Relaxed crystal structures

Li2VP2 (P-3m1), relaxed in r2SCAN:
{"group": "P-3m1", "cell": {"a": 3.644, "c": 6.429}, "sites": [["Li", "2d", "1/3", "2/3", 0.3745], ["V", "1a", 0, 0, 0], ["P", "2d", "1/3", "2/3", 0.7926]]}

Li2VP2 (P-4m2), relaxed in r2SCAN:
{"group": "P-4m2", "cell": {"a": 3.883, "c": 5.828}, "sites": [["V", "1a", 0, 0, 0], ["Li", "1c", 0.5, 0.5, 0.5], ["Li", "1d", 0, 0, 0.5], ["P", "2g", 0, 0.5, 0.2207]]}

Li2CoP2 (P-4m2), relaxed in r2SCAN:
{"group": "P-4m2", "cell": {"a": 3.848, "c": 5.194}, "sites": [["Co", "1a", 0, 0, 0], ["Li", "1c", 0.5, 0.5, 0.5], ["Li", "1d", 0, 0, 0.5], ["P", "2g", 0, 0.5, 0.1782]]}

Li2TaP2 (P-3m1), relaxed in r2SCAN:
{"group": "P-3m1", "cell": {"a": 3.668, "c": 6.629}, "sites": [["Li", "2d", "1/3", "2/3", 0.3748], ["Ta", "1a", 0, 0, 0], ["P", "2d", "1/3", "2/3", 0.7796]]}

Li2NiP2 (Immm), relaxed in r2SCAN:
{"group": "Immm", "cell": {"a": 3.611, "b": 4.848, "c": 7.986}, "sites": [["Li", "4i", 0, 0, 0.2896], ["Ni", "2b", 0, 0.5, 0.5], ["P", "4g", 0, 0.2689, 0]]}

TaSi2P2 (R3m), relaxed in r2SCAN:
{"group": "R3m", "cell": {"a": 3.692, "c": 24.402}, "sites": [["Ta", "3a", 0, 0, 0.3333], ["P", "3a", 0, 0, 0.0572], ["P", "3a", 0, 0, 0.9424], ["Si", "3a", 0, 0, 0.1491], ["Si", "3a", 0, 0, 0.8501]]}

Li2NiP2 (I-4m2), relaxed in r2SCAN:
{"group": "I-4m2", "cell": {"a": 3.741, "c": 9.557}, "sites": [["Li", "2a", 0, 0, 0], ["Li", "2c", 0, 0.5, 0.25], ["Ni", "2d", 0, 0.5, 0.75], ["P", "4e", 0, 0, 0.3887]]}

Li2TiP2 (P-3m1), relaxed in PBEsol:
{"group": "P-3m1", "cell": {"a": 3.671, "c": 6.429}, "sites": [["Li", "2d", "1/3", "2/3", 0.3745], ["Ti", "1a", 0, 0, 0], ["P", "2d", "1/3", "2/3", 0.7869]]}
